Relaxed structures from a DFT study of Th at the coincidence interface of Ir(111) with N-terminated WC-type TaN(0001)

They can include metastable forms and reference structures, such as a clean host or a free molecule. Learned potentials proposed many of the starting structures, and made any amorphous part.

A periodic cell (Ir93N52Ta39), relaxed in r2SCAN with the first 42 atoms held:
184
Lattice="10.8748 0 0 -5.4374 9.4178 0 -0.4424 0.3898 22.8331" pbc="T T T"
Ta 2.518 2.429 19.241
Ta 5.437 3.144 19.211
Ta 8.373 3.817 19.227
Ta 0.431 4.548 19.25
Ta 3.359 5.335 19.235
Ta 6.307 6.026 19.199
Ta -1.634 6.714 19.235
Ta -3.7 8.926 19.242
Ta 7.546 0.942 19.285
Ta -0.363 1.655 19.287
Ta 1.271 7.481 19.29
Ta 4.24 8.224 19.278
Ta -0.823 9.672 19.267
N 5.052 4.891 20.339
N -2.933 5.482 20.339
N 4.171 2.059 20.404
N 7.041 2.669 20.366
N -0.926 3.288 20.415
N 2.119 4.188 20.413
N -0.013 6.172 20.416
N 3.01 7.044 20.401
N 6.004 7.678 20.366
N -2.02 8.349 20.378
N 9.274 0.473 20.512
N 1.413 1.151 20.454
N 0.789 9.212 20.477
Ir 5.238 0.463 22.201
Ir -0.283 5.341 22.249
Ir -0.427 0.524 22.306
Ir 2.227 0.54 22.324
Ir 7.886 0.484 22.339
Ir 3.841 2.701 22.312
Ir 6.597 2.845 22.31
Ir -1.568 2.986 22.341
Ir 2.414 5.045 22.276
Ir 5.122 5.132 22.324
Ir -3.023 5.276 22.327
Ir 3.671 7.456 22.255
Ir -4.503 7.576 22.338
Ir -1.763 7.695 22.265
Ir 1.035 7.58 22.386
Ir 1.052 2.857 22.463
Ir -1.235 8.756 1.64
Ir 0.128 1.697 1.721
Ir 2.869 1.655 1.712
Ir 5.611 1.659 1.657
Ir 8.326 1.71 1.676
Ir 4.229 3.998 1.669
Ir 6.946 4.041 1.653
Ir -1.215 4.09 1.679
Ir 1.5 4.053 1.703
Ir -2.6 6.417 1.662
Ir 0.12 6.415 1.677
Ir 2.853 6.352 1.669
Ir 5.546 6.366 1.67
Ir -3.989 8.736 1.69
Ir 4.21 8.733 1.687
Ir 1.514 8.751 1.682
Ir 1.504 0.905 3.918
Ir 4.237 0.888 3.879
Ir 6.945 0.897 3.882
Ir 9.65 0.908 3.903
Ir 2.874 3.233 3.884
Ir 5.591 3.24 3.877
Ir 0.137 3.275 3.904
Ir 8.295 3.265 3.892
Ir -1.219 5.631 3.883
Ir 1.51 5.596 3.911
Ir 4.225 5.585 3.905
Ir 6.937 5.605 3.885
Ir -2.569 7.968 3.89
Ir 0.16 7.965 3.898
Ir 2.869 7.966 3.892
Ir 5.568 7.952 3.901
Ir 0.152 0.12 6.099
Ir 2.877 0.123 6.105
Ir 5.607 0.114 6.128
Ir -1.214 2.478 6.121
Ir 1.502 2.481 6.126
Ir 4.239 2.463 6.124
Ir 6.962 2.472 6.124
Ir -2.561 4.829 6.115
Ir 0.144 4.839 6.121
Ir 2.865 4.817 6.128
Ir 5.596 4.807 6.122
Ir -3.925 7.178 6.102
Ir -1.204 7.194 6.113
Ir 1.511 7.169 6.121
Ir 4.231 7.167 6.104
Ir 2.869 9.516 6.119
Ir 0.093 1.709 8.329
Ir 2.851 1.712 8.325
Ir 8.298 1.663 8.335
Ir 4.227 3.992 8.338
Ir 6.996 4.037 8.342
Ir 1.466 4.063 8.35
Ir -2.513 6.445 8.333
Ir 0.176 6.408 8.34
Ir 5.611 6.351 8.32
Ir 4.25 8.714 8.305
Ir -3.91 8.77 8.3
Ir -1.162 8.795 8.325
Ir 5.648 1.673 8.356
Ir -1.233 4.093 8.366
Ir 2.881 6.335 8.357
Ir 1.534 8.662 8.382
Ir 5.662 7.919 10.45
Ir -2.485 8.112 10.443
Ir 9.59 0.803 10.465
Ir 1.447 0.946 10.454
Ir 4.209 1.131 10.523
Ir -0.095 3.257 10.526
Ir 2.619 3.355 10.518
Ir 4.425 5.377 10.526
Ir 7.126 5.653 10.495
Ir -1.019 5.875 10.518
Ir 3.013 7.779 10.481
Ir 6.862 0.606 10.569
Ir 6.051 3.129 10.589
N -0.034 6.253 12.231
N 7.046 2.723 12.28
N -0.879 3.348 12.324
N 2.11 4.067 12.305
N -2.971 5.486 12.322
N 2.892 7.077 12.315
N 0.869 9.2 12.289
N 9.244 0.506 12.395
N 1.279 1.139 12.419
N 4.154 1.872 12.359
N 4.98 4.883 12.359
N 5.824 7.784 12.422
N -2.154 8.4 12.373
Ta 0.424 4.572 13.432
Ta 1.209 7.472 13.436
Ta 7.518 0.987 13.462
Ta -0.402 1.706 13.513
Ta 2.516 2.41 13.508
Ta 5.413 3.139 13.482
Ta 8.352 3.837 13.491
Ta 3.314 5.331 13.459
Ta 6.261 6.03 13.496
Ta -1.677 6.7 13.457
Ta 4.153 8.213 13.526
Ta -0.829 9.617 13.459
Ta -3.756 8.906 13.552
N 0.004 6.253 14.937
N 9.199 0.479 14.993
N 1.267 1.204 15.005
N 4.189 1.921 14.97
N 7.104 2.636 14.957
N -0.821 3.357 14.975
N 2.099 4.106 14.959
N 5.023 4.828 14.963
N -2.918 5.53 14.963
N 2.917 6.997 14.964
N 5.855 7.717 14.998
N -2.075 8.43 14.979
N 0.833 9.164 14.953
Ta 7.535 0.95 16.378
Ta -0.405 1.679 16.394
Ta 2.52 2.41 16.377
Ta 5.442 3.126 16.358
Ta 8.377 3.843 16.358
Ta 0.426 4.574 16.355
Ta 3.347 5.309 16.356
Ta 6.283 6.025 16.358
Ta -1.656 6.744 16.355
Ta 1.261 7.475 16.363
Ta 4.186 8.203 16.388
Ta -3.747 8.925 16.386
Ta -0.823 9.647 16.368
N 5.019 4.829 17.736
N -2.906 5.534 17.738
N 9.225 0.467 17.809
N 1.279 1.199 17.781
N 4.194 1.925 17.767
N 7.122 2.624 17.758
N -0.823 3.357 17.769
N 2.091 4.107 17.758
N 0.02 6.264 17.771
N 2.925 7.002 17.776
N 5.875 7.721 17.763
N -2.056 8.443 17.762
N 0.852 9.165 17.801

A periodic cell (Ir92N52Ta39Th), relaxed in r2SCAN with the first 42 atoms held:
184
Lattice="10.8748 0 0 -5.4374 9.4178 0 -0.4424 0.3898 22.8331" pbc="T T T"
Ta 2.518 2.429 19.241
Ta 5.437 3.144 19.211
Ta 8.373 3.817 19.227
Ta 0.431 4.548 19.25
Ta 3.359 5.335 19.235
Ta 6.307 6.026 19.199
Ta -1.634 6.714 19.235
Ta -3.7 8.926 19.242
Ta 7.546 0.942 19.285
Ta -0.363 1.655 19.287
Ta 1.271 7.481 19.29
Ta 4.24 8.224 19.278
Ta -0.823 9.672 19.267
N 5.052 4.891 20.339
N -2.933 5.482 20.339
N 4.171 2.059 20.404
N 7.041 2.669 20.366
N -0.926 3.288 20.415
N 2.119 4.188 20.413
N -0.013 6.172 20.416
N 3.01 7.044 20.401
N 6.004 7.678 20.366
N -2.02 8.349 20.378
N 9.274 0.473 20.512
N 1.413 1.151 20.454
N 0.789 9.212 20.477
Ir 5.238 0.463 22.201
Ir -0.283 5.341 22.249
Ir -0.427 0.524 22.306
Ir 2.227 0.54 22.324
Ir 7.886 0.484 22.339
Ir 3.841 2.701 22.312
Ir 6.597 2.845 22.31
Ir -1.568 2.986 22.341
Ir 2.414 5.045 22.276
Ir 5.122 5.132 22.324
Ir -3.023 5.276 22.327
Ir 3.671 7.456 22.255
Ir -4.503 7.576 22.338
Ir -1.763 7.695 22.265
Ir 1.035 7.58 22.386
Ir 1.052 2.857 22.463
Ir -1.248 8.776 1.637
Ir 0.121 1.709 1.71
Ir 2.863 1.671 1.706
Ir 5.596 1.673 1.657
Ir 8.312 1.718 1.674
Ir 4.217 4.005 1.664
Ir 6.934 4.049 1.651
Ir -1.229 4.104 1.672
Ir 1.486 4.063 1.688
Ir -2.612 6.433 1.655
Ir 0.101 6.432 1.665
Ir 2.842 6.363 1.652
Ir 5.533 6.377 1.654
Ir 4.203 8.741 1.67
Ir -3.997 8.755 1.68
Ir 1.497 8.771 1.664
Ir 2.856 7.974 3.848
Ir 1.477 0.928 3.916
Ir 4.21 0.922 3.902
Ir 6.929 0.916 3.876
Ir 9.637 0.929 3.886
Ir 0.116 3.288 3.89
Ir 2.846 3.262 3.883
Ir 5.569 3.264 3.873
Ir 8.281 3.281 3.872
Ir -1.243 5.644 3.879
Ir 1.478 5.618 3.865
Ir 4.198 5.609 3.874
Ir 6.915 5.626 3.859
Ir -2.588 7.991 3.871
Ir 0.139 7.992 3.875
Ir 5.556 7.975 3.879
Ir -3.915 7.23 6.045
Ir 1.486 7.217 6.038
Ir 0.128 0.139 6.093
Ir 2.855 0.146 6.099
Ir 8.274 0.122 6.077
Ir 5.571 0.152 6.119
Ir -1.245 2.501 6.113
Ir 1.481 2.508 6.112
Ir 4.198 2.502 6.126
Ir 6.924 2.492 6.104
Ir 5.555 4.818 6.068
Ir -2.603 4.858 6.099
Ir 0.12 4.863 6.104
Ir 2.834 4.863 6.102
Ir -1.22 7.224 6.089
Ir 4.219 7.195 6.092
Ir 5.686 6.391 8.187
Ir 0.086 1.716 8.329
Ir 5.581 1.742 8.344
Ir 8.269 1.658 8.314
Ir 2.822 1.751 8.329
Ir -1.277 4.109 8.294
Ir 1.43 4.089 8.341
Ir 4.132 4.126 8.344
Ir 6.9 4.065 8.31
Ir 2.815 6.433 8.277
Ir -2.511 6.514 8.31
Ir 0.183 6.474 8.278
Ir 1.493 8.742 8.276
Ir -3.965 8.784 8.341
Ir 4.226 8.786 8.271
Ir -1.223 8.857 8.338
Ir 1.418 0.961 10.448
Ir 9.601 0.84 10.453
Ir 4.216 1.181 10.5
Ir -0.17 3.344 10.489
Ir 2.621 3.328 10.498
Ir 7.334 5.56 10.455
Ir -0.852 6.021 10.543
Ir 1.55 7.267 10.464
Ir -2.535 8.096 10.454
Ir 6.87 0.501 10.564
Ir 7.933 2.986 10.556
Ir 5.366 3.739 10.59
Th 4.626 6.907 10.676
N 2.179 4.057 12.307
N 5.011 4.777 12.29
N 0.008 6.217 12.313
N 2.898 6.984 12.277
N 0.88 9.167 12.314
N 9.293 0.376 12.367
N 1.315 1.127 12.413
N 4.194 1.833 12.362
N 7.195 2.621 12.357
N -0.722 3.291 12.379
N -2.949 5.498 12.357
N 5.816 7.691 12.446
N -2.112 8.385 12.362
Ta 7.57 0.917 13.498
Ta -0.382 1.628 13.519
Ta 2.55 2.388 13.498
Ta 5.463 3.099 13.475
Ta 8.424 3.816 13.488
Ta 0.482 4.561 13.475
Ta 3.358 5.284 13.508
Ta 6.275 5.987 13.518
Ta -1.658 6.696 13.487
Ta 1.28 7.443 13.481
Ta -3.767 8.857 13.511
Ta -0.796 9.591 13.472
Ta 4.174 8.173 13.604
N 9.216 0.457 15.009
N 1.277 1.17 14.999
N 4.212 1.904 14.967
N 7.135 2.615 14.967
N -0.811 3.334 14.986
N 2.116 4.078 14.972
N 5.043 4.798 14.97
N -2.893 5.506 14.968
N 0.028 6.237 14.967
N 2.923 6.974 14.997
N 5.878 7.698 15.034
N -2.064 8.407 14.974
N 0.856 9.14 14.974
Ta 7.55 0.935 16.392
Ta -0.391 1.661 16.399
Ta 2.533 2.389 16.375
Ta 5.459 3.109 16.359
Ta 8.393 3.825 16.367
Ta 0.44 4.557 16.37
Ta 3.36 5.287 16.371
Ta 6.3 6.006 16.369
Ta -1.643 6.729 16.365
Ta 1.273 7.458 16.387
Ta 4.201 8.185 16.413
Ta -3.734 8.908 16.385
Ta -0.811 9.632 16.372
N 5.03 4.815 17.741
N -2.896 5.523 17.742
N 9.233 0.459 17.818
N 1.29 1.188 17.781
N 4.203 1.915 17.766
N 7.13 2.614 17.763
N -0.812 3.344 17.774
N 2.101 4.093 17.764
N 0.026 6.253 17.78
N 2.934 6.989 17.788
N 5.889 7.711 17.771
N -2.049 8.435 17.765
N 0.857 9.158 17.808

A periodic cell (Ir93N52Ta39), relaxed in r2SCAN with the first 42 atoms held:
184
Lattice="10.8748 0 0 -5.4374 9.4178 0 -0.4424 0.3898 22.8331" pbc="T T T"
Ta 2.518 2.429 19.241
Ta 5.437 3.144 19.211
Ta 8.373 3.817 19.227
Ta 0.431 4.548 19.25
Ta 3.359 5.335 19.235
Ta 6.307 6.026 19.199
Ta -1.634 6.714 19.235
Ta -3.7 8.926 19.242
Ta 7.546 0.942 19.285
Ta -0.363 1.655 19.287
Ta 1.271 7.481 19.29
Ta 4.24 8.224 19.278
Ta -0.823 9.672 19.267
N 5.052 4.891 20.339
N -2.933 5.482 20.339
N 4.171 2.059 20.404
N 7.041 2.669 20.366
N -0.926 3.288 20.415
N 2.119 4.188 20.413
N -0.013 6.172 20.416
N 3.01 7.044 20.401
N 6.004 7.678 20.366
N -2.02 8.349 20.378
N 9.274 0.473 20.512
N 1.413 1.151 20.454
N 0.789 9.212 20.477
Ir 5.238 0.463 22.201
Ir -0.283 5.341 22.249
Ir -0.427 0.524 22.306
Ir 2.227 0.54 22.324
Ir 7.886 0.484 22.339
Ir 3.841 2.701 22.312
Ir 6.597 2.845 22.31
Ir -1.568 2.986 22.341
Ir 2.414 5.045 22.276
Ir 5.122 5.132 22.324
Ir -3.023 5.276 22.327
Ir 3.671 7.456 22.255
Ir -4.503 7.576 22.338
Ir -1.763 7.695 22.265
Ir 1.035 7.58 22.386
Ir 1.052 2.857 22.463
Ir 0.12 1.709 1.718
Ir 2.863 1.674 1.717
Ir 5.592 1.677 1.67
Ir 8.31 1.719 1.683
Ir 4.219 4.009 1.672
Ir -1.229 4.105 1.682
Ir 1.487 4.063 1.696
Ir 6.932 4.053 1.66
Ir -2.613 6.432 1.667
Ir 0.102 6.432 1.677
Ir 2.842 6.365 1.662
Ir 5.535 6.378 1.665
Ir 4.203 8.745 1.681
Ir -3.998 8.754 1.691
Ir -1.252 8.772 1.654
Ir 1.498 8.768 1.681
Ir 1.476 0.926 3.928
Ir 4.206 0.922 3.92
Ir 6.927 0.922 3.889
Ir 9.635 0.931 3.9
Ir 0.116 3.293 3.903
Ir 2.846 3.268 3.898
Ir 5.567 3.275 3.897
Ir 8.276 3.285 3.886
Ir -1.246 5.648 3.895
Ir 1.478 5.624 3.882
Ir 4.2 5.613 3.895
Ir 6.912 5.629 3.886
Ir -2.598 7.984 3.907
Ir 0.139 7.992 3.903
Ir 2.857 7.978 3.873
Ir 5.556 7.973 3.9
Ir 0.121 0.138 6.117
Ir 2.844 0.144 6.114
Ir 8.283 0.129 6.108
Ir 5.573 0.154 6.12
Ir -1.247 2.505 6.129
Ir 1.477 2.51 6.124
Ir 4.202 2.517 6.137
Ir 6.925 2.508 6.131
Ir -2.611 4.865 6.125
Ir 0.118 4.868 6.124
Ir 2.836 4.873 6.131
Ir 5.555 4.861 6.146
Ir -3.951 7.208 6.133
Ir -1.225 7.219 6.119
Ir 1.498 7.206 6.089
Ir 4.213 7.201 6.114
Ir 0.092 1.724 8.331
Ir 8.268 1.677 8.322
Ir 2.829 1.759 8.329
Ir -1.276 4.123 8.325
Ir 0.193 6.472 8.294
Ir 1.476 8.759 8.29
Ir 4.232 8.753 8.298
Ir -1.212 8.857 8.338
Ir 5.585 1.746 8.354
Ir 1.427 4.092 8.357
Ir 4.134 4.108 8.363
Ir 6.89 4.098 8.351
Ir 2.896 6.439 8.373
Ir -2.526 6.506 8.354
Ir -3.939 8.803 8.36
Ir 5.604 6.456 8.46
Ir 1.433 0.983 10.448
Ir 9.595 0.797 10.471
Ir 4.217 1.18 10.506
Ir -0.174 3.299 10.5
Ir 2.619 3.326 10.508
Ir 7.254 5.599 10.518
Ir -0.852 5.996 10.536
Ir 1.673 7.297 10.508
Ir -2.493 8.116 10.451
Ir 6.831 0.524 10.568
Ir 7.949 3.015 10.569
Ir 5.353 3.721 10.584
Ir 4.363 7.567 10.636
N 2.95 6.926 12.171
N 5.737 7.651 12.248
N 2.166 4.032 12.304
N 5.018 4.692 12.277
N 0.002 6.205 12.307
N 0.875 9.175 12.314
N 9.265 0.478 12.391
N 1.279 1.131 12.403
N 4.196 1.821 12.373
N 7.194 2.621 12.362
N -0.723 3.281 12.391
N -2.936 5.49 12.358
N -2.109 8.372 12.361
Ta 6.252 5.984 13.42
Ta 1.284 7.435 13.442
Ta 7.558 0.918 13.506
Ta 2.545 2.359 13.503
Ta 5.467 3.072 13.483
Ta 8.423 3.812 13.494
Ta 0.484 4.556 13.471
Ta 3.368 5.268 13.451
Ta -1.655 6.694 13.487
Ta 4.173 8.157 13.475
Ta -3.779 8.845 13.454
Ta -0.806 9.577 13.485
Ta -0.38 1.636 13.551
N 5.044 4.797 14.935
N 2.938 6.972 14.944
N 5.868 7.685 14.944
N 9.218 0.438 14.997
N 1.283 1.161 14.99
N 4.207 1.893 14.972
N 7.137 2.609 14.973
N -0.81 3.334 14.991
N 2.118 4.074 14.961
N -2.892 5.503 14.957
N 0.035 6.239 14.954
N -2.069 8.399 14.963
N 0.855 9.13 14.968
Ta 3.365 5.286 16.346
Ta 6.297 6.003 16.335
Ta 7.552 0.927 16.391
Ta -0.391 1.652 16.401
Ta 2.534 2.384 16.374
Ta 5.46 3.107 16.357
Ta 8.392 3.824 16.367
Ta 0.444 4.555 16.366
Ta -1.645 6.726 16.359
Ta 1.278 7.455 16.37
Ta 4.203 8.178 16.374
Ta -3.737 8.899 16.36
Ta -0.813 9.625 16.372
N 5.033 4.818 17.729
N -2.903 5.524 17.735
N 5.887 7.705 17.748
N 9.235 0.449 17.81
N 1.291 1.179 17.776
N 4.203 1.913 17.766
N 7.13 2.611 17.762
N -0.811 3.342 17.774
N 2.105 4.094 17.758
N 0.028 6.253 17.775
N 2.939 6.987 17.772
N -2.055 8.431 17.759
N 0.859 9.152 17.805

A periodic cell (Ir92N52Ta39Th), relaxed in r2SCAN with the first 42 atoms held:
184
Lattice="10.8748 0 0 -5.4374 9.4178 0 -0.4424 0.3898 22.8331" pbc="T T T"
Ta 2.518 2.429 19.241
Ta 5.437 3.144 19.211
Ta 8.373 3.817 19.227
Ta 0.431 4.548 19.25
Ta 3.359 5.335 19.235
Ta 6.307 6.026 19.199
Ta -1.634 6.714 19.235
Ta -3.7 8.926 19.242
Ta 7.546 0.942 19.285
Ta -0.363 1.655 19.287
Ta 1.271 7.481 19.29
Ta 4.24 8.224 19.278
Ta -0.823 9.672 19.267
N 5.052 4.891 20.339
N -2.933 5.482 20.339
N 4.171 2.059 20.404
N 7.041 2.669 20.366
N -0.926 3.288 20.415
N 2.119 4.188 20.413
N -0.013 6.172 20.416
N 3.01 7.044 20.401
N 6.004 7.678 20.366
N -2.02 8.349 20.378
N 9.274 0.473 20.512
N 1.413 1.151 20.454
N 0.789 9.212 20.477
Ir 5.238 0.463 22.201
Ir -0.283 5.341 22.249
Ir -0.427 0.524 22.306
Ir 2.227 0.54 22.324
Ir 7.886 0.484 22.339
Ir 3.841 2.701 22.312
Ir 6.597 2.845 22.31
Ir -1.568 2.986 22.341
Ir 2.414 5.045 22.276
Ir 5.122 5.132 22.324
Ir -3.023 5.276 22.327
Ir 3.671 7.456 22.255
Ir -4.503 7.576 22.338
Ir -1.763 7.695 22.265
Ir 1.035 7.58 22.386
Ir 1.052 2.857 22.463
Ir 5.612 1.664 1.648
Ir 6.947 4.045 1.643
Ir -1.235 8.761 1.633
Ir 0.13 1.701 1.71
Ir 2.87 1.658 1.701
Ir 8.326 1.713 1.666
Ir 4.227 4 1.655
Ir -1.213 4.095 1.673
Ir 1.503 4.056 1.687
Ir -2.599 6.424 1.654
Ir 0.117 6.422 1.666
Ir 2.849 6.355 1.658
Ir 5.544 6.369 1.657
Ir -3.989 8.742 1.68
Ir 4.212 8.734 1.673
Ir 1.512 8.754 1.666
Ir 1.507 0.909 3.908
Ir 4.238 0.895 3.865
Ir 6.945 0.906 3.86
Ir 9.655 0.912 3.882
Ir 2.872 3.234 3.87
Ir 5.589 3.246 3.861
Ir 0.141 3.274 3.887
Ir 8.299 3.271 3.867
Ir -1.218 5.636 3.872
Ir 1.511 5.593 3.887
Ir 4.218 5.592 3.868
Ir 6.937 5.616 3.859
Ir -2.567 7.978 3.875
Ir 0.159 7.976 3.887
Ir 2.867 7.964 3.856
Ir 5.57 7.961 3.881
Ir 5.559 4.837 6.043
Ir 2.864 9.491 6.045
Ir 0.156 0.13 6.079
Ir 2.886 0.133 6.095
Ir 5.612 0.119 6.101
Ir -1.214 2.488 6.091
Ir 1.508 2.485 6.118
Ir 4.239 2.476 6.106
Ir 6.947 2.488 6.094
Ir 0.164 4.848 6.085
Ir 2.864 4.819 6.11
Ir -2.548 4.852 6.064
Ir -3.921 7.196 6.079
Ir -1.199 7.201 6.093
Ir 1.514 7.162 6.086
Ir 4.228 7.171 6.072
Ir 8.323 1.634 8.216
Ir 6.945 4.143 8.191
Ir 0.102 1.72 8.309
Ir 2.883 1.728 8.329
Ir 4.241 4.01 8.326
Ir -1.216 4.101 8.312
Ir 2.875 6.336 8.335
Ir 0.18 6.415 8.31
Ir 5.597 6.382 8.301
Ir -2.506 6.472 8.311
Ir 1.55 8.669 8.297
Ir 4.246 8.723 8.265
Ir -3.906 8.795 8.282
Ir -1.144 8.811 8.315
Ir 5.645 1.693 8.363
Ir 1.475 4.066 8.361
Ir 9.582 0.774 10.449
Ir 1.426 0.972 10.443
Ir 5.635 7.964 10.437
Ir -2.466 8.149 10.432
Ir 6.743 0.379 10.541
Ir 4.223 1.105 10.515
Ir -0.054 3.276 10.502
Ir 2.727 3.345 10.51
Ir 4.439 5.386 10.524
Ir 7.089 5.816 10.481
Ir -1.023 5.886 10.497
Ir 3.035 7.746 10.466
Th 7.802 3.111 10.607
N -0.043 6.233 12.232
N 4.223 1.897 12.335
N -0.917 3.333 12.34
N 2.126 4.039 12.284
N 4.992 4.759 12.328
N -2.977 5.417 12.329
N 2.874 7.065 12.314
N 0.881 9.167 12.34
N 9.23 0.499 12.407
N 1.256 1.133 12.413
N 5.831 7.774 12.407
N -2.147 8.388 12.373
N 7.04 2.626 12.563
Ta 0.419 4.547 13.428
Ta 3.322 5.337 13.438
Ta -0.409 1.69 13.545
Ta 2.521 2.39 13.482
Ta 6.244 6.011 13.485
Ta -1.693 6.681 13.459
Ta 1.189 7.437 13.451
Ta 4.162 8.191 13.516
Ta -3.754 8.896 13.548
Ta -0.839 9.615 13.467
Ta 7.532 0.944 13.558
Ta 5.404 3.136 13.562
Ta 8.364 3.83 13.629
N 2.096 4.095 14.946
N -0.003 6.238 14.941
N 9.2 0.464 15.015
N 1.268 1.195 15.006
N 4.177 1.911 14.981
N -0.809 3.349 15.005
N 5.015 4.833 14.973
N -2.924 5.54 14.985
N 2.918 6.984 14.966
N 5.853 7.707 14.996
N -2.08 8.425 14.983
N 0.823 9.147 14.978
N 7.115 2.627 15.075
Ta 7.535 0.94 16.417
Ta -0.399 1.669 16.407
Ta 2.517 2.403 16.373
Ta 5.438 3.122 16.387
Ta 8.379 3.838 16.409
Ta 0.43 4.568 16.36
Ta 3.344 5.303 16.353
Ta 6.278 6.026 16.363
Ta -1.658 6.741 16.361
Ta 1.258 7.464 16.369
Ta 4.187 8.193 16.39
Ta -3.748 8.919 16.385
Ta -0.829 9.639 16.376
N 5.014 4.83 17.742
N -2.909 5.539 17.749
N 9.229 0.459 17.819
N 1.282 1.194 17.783
N 4.187 1.919 17.773
N 7.119 2.616 17.785
N -0.813 3.351 17.782
N 2.091 4.103 17.758
N 0.02 6.258 17.774
N 2.924 6.996 17.777
N 5.874 7.717 17.764
N -2.058 8.44 17.765
N 0.846 9.155 17.812

A periodic cell (Ir92N52Ta39Th), relaxed in r2SCAN with the first 42 atoms held:
184
Lattice="10.8748 0 0 -5.4374 9.4178 0 -0.4424 0.3898 22.8331" pbc="T T T"
Ta 2.518 2.429 19.241
Ta 5.437 3.144 19.211
Ta 8.373 3.817 19.227
Ta 0.431 4.548 19.25
Ta 3.359 5.335 19.235
Ta 6.307 6.026 19.199
Ta -1.634 6.714 19.235
Ta -3.7 8.926 19.242
Ta 7.546 0.942 19.285
Ta -0.363 1.655 19.287
Ta 1.271 7.481 19.29
Ta 4.24 8.224 19.278
Ta -0.823 9.672 19.267
N 5.052 4.891 20.339
N -2.933 5.482 20.339
N 4.171 2.059 20.404
N 7.041 2.669 20.366
N -0.926 3.288 20.415
N 2.119 4.188 20.413
N -0.013 6.172 20.416
N 3.01 7.044 20.401
N 6.004 7.678 20.366
N -2.02 8.349 20.378
N 9.274 0.473 20.512
N 1.413 1.151 20.454
N 0.789 9.212 20.477
Ir 5.238 0.463 22.201
Ir -0.283 5.341 22.249
Ir -0.427 0.524 22.306
Ir 2.227 0.54 22.324
Ir 7.886 0.484 22.339
Ir 3.841 2.701 22.312
Ir 6.597 2.845 22.31
Ir -1.568 2.986 22.341
Ir 2.414 5.045 22.276
Ir 5.122 5.132 22.324
Ir -3.023 5.276 22.327
Ir 3.671 7.456 22.255
Ir -4.503 7.576 22.338
Ir -1.763 7.695 22.265
Ir 1.035 7.58 22.386
Ir 1.052 2.857 22.463
Ir 5.606 1.642 1.649
Ir 6.942 4.024 1.646
Ir -2.612 6.392 1.649
Ir -1.245 8.739 1.63
Ir 2.862 1.636 1.696
Ir 0.114 1.673 1.706
Ir 8.313 1.695 1.671
Ir 1.481 4.034 1.693
Ir 4.224 3.98 1.658
Ir -1.23 4.07 1.669
Ir 2.839 6.331 1.654
Ir 5.541 6.349 1.656
Ir 0.103 6.396 1.665
Ir -3.999 8.715 1.675
Ir 1.504 8.736 1.671
Ir 4.2 8.711 1.673
Ir 1.484 0.865 3.886
Ir 4.228 0.855 3.855
Ir 6.932 0.851 3.873
Ir 9.638 0.86 3.892
Ir 0.119 3.235 3.875
Ir 2.858 3.206 3.853
Ir 5.575 3.209 3.858
Ir 8.277 3.207 3.895
Ir -1.246 5.591 3.876
Ir 1.49 5.571 3.877
Ir 4.2 5.561 3.871
Ir 6.917 5.573 3.878
Ir -2.578 7.936 3.856
Ir 0.15 7.926 3.877
Ir 2.857 7.923 3.865
Ir 5.553 7.917 3.885
Ir 4.24 2.438 6.047
Ir -1.241 2.42 6.097
Ir 1.442 2.449 6.05
Ir 6.923 2.402 6.114
Ir -2.601 4.747 6.089
Ir 0.105 4.786 6.076
Ir 2.841 4.778 6.095
Ir 5.573 4.772 6.088
Ir -3.923 7.117 6.063
Ir -1.224 7.127 6.071
Ir 1.502 7.131 6.103
Ir 4.223 7.125 6.093
Ir -5.288 9.485 6.101
Ir -2.578 9.479 6.052
Ir 0.141 9.472 6.111
Ir 2.858 9.473 6.109
Ir 2.828 1.661 8.095
Ir 1.406 3.971 8.247
Ir 8.246 1.598 8.331
Ir 4.178 3.943 8.31
Ir 6.873 3.958 8.314
Ir -2.526 6.322 8.279
Ir 0.156 6.336 8.274
Ir 2.86 6.301 8.312
Ir 5.625 6.33 8.292
Ir -3.913 8.688 8.291
Ir -1.212 8.681 8.274
Ir 4.245 8.672 8.306
Ir 0.122 1.614 8.362
Ir 5.525 1.556 8.351
Ir -1.289 3.978 8.363
Ir 1.492 8.607 8.378
Ir -2.434 7.798 10.407
Ir 5.672 7.918 10.441
Ir 6.871 0.618 10.514
Ir 9.565 0.767 10.461
Ir 7.913 3.032 10.537
Ir -0.074 3.226 10.541
Ir 2.529 3.831 10.471
Ir 4.512 5.461 10.509
Ir 7.163 5.546 10.487
Ir -0.892 5.769 10.465
Ir 3 7.731 10.472
Ir 5.104 2.853 10.613
Th 2.573 1.048 10.711
N -0.023 6.288 12.234
N 4.231 2.002 12.308
N -2.97 5.578 12.346
N 2.907 7.125 12.336
N -2.128 8.553 12.286
N 0.828 9.279 12.266
N 9.272 0.571 12.417
N 7.195 2.707 12.364
N -0.756 3.356 12.382
N 2.138 4.121 12.387
N 4.997 4.953 12.374
N 5.866 7.853 12.415
N 1.309 1.27 12.514
Ta -1.668 6.815 13.439
Ta 1.208 7.539 13.424
Ta 4.629 0.284 13.496
Ta 7.531 0.999 13.498
Ta 5.46 3.183 13.493
Ta 8.401 3.908 13.496
Ta 0.442 4.643 13.462
Ta 3.337 5.386 13.491
Ta 6.28 6.086 13.505
Ta 4.186 8.268 13.525
Ta -0.371 1.725 13.569
Ta 2.564 2.475 13.611
Ta -3.742 8.981 13.595
N 0.009 6.306 14.941
N 9.218 0.504 15.018
N 4.221 1.964 14.998
N 7.126 2.674 14.975
N -0.815 3.401 14.997
N 2.111 4.154 14.993
N 5.038 4.862 14.972
N -2.906 5.57 14.966
N 2.936 7.036 14.978
N 5.865 7.752 15.008
N -2.065 8.466 14.979
N 0.85 9.196 14.966
N 1.28 1.236 15.072
Ta 7.548 0.975 16.391
Ta -0.395 1.704 16.42
Ta 2.534 2.44 16.411
Ta 5.46 3.156 16.369
Ta 8.388 3.873 16.368
Ta 0.434 4.609 16.369
Ta 3.36 5.341 16.371
Ta 6.295 6.054 16.363
Ta -1.648 6.775 16.353
Ta 1.27 7.504 16.366
Ta 4.196 8.227 16.395
Ta -3.737 8.948 16.405
Ta -0.808 9.673 16.377
N 5.029 4.847 17.743
N -2.898 5.555 17.74
N 9.229 0.481 17.819
N 1.286 1.213 17.799
N 4.207 1.94 17.777
N 7.13 2.642 17.764
N -0.817 3.379 17.777
N 2.097 4.13 17.771
N 0.024 6.285 17.774
N 2.931 7.022 17.782
N 5.881 7.737 17.77
N -2.046 8.46 17.768
N 0.858 9.18 17.806
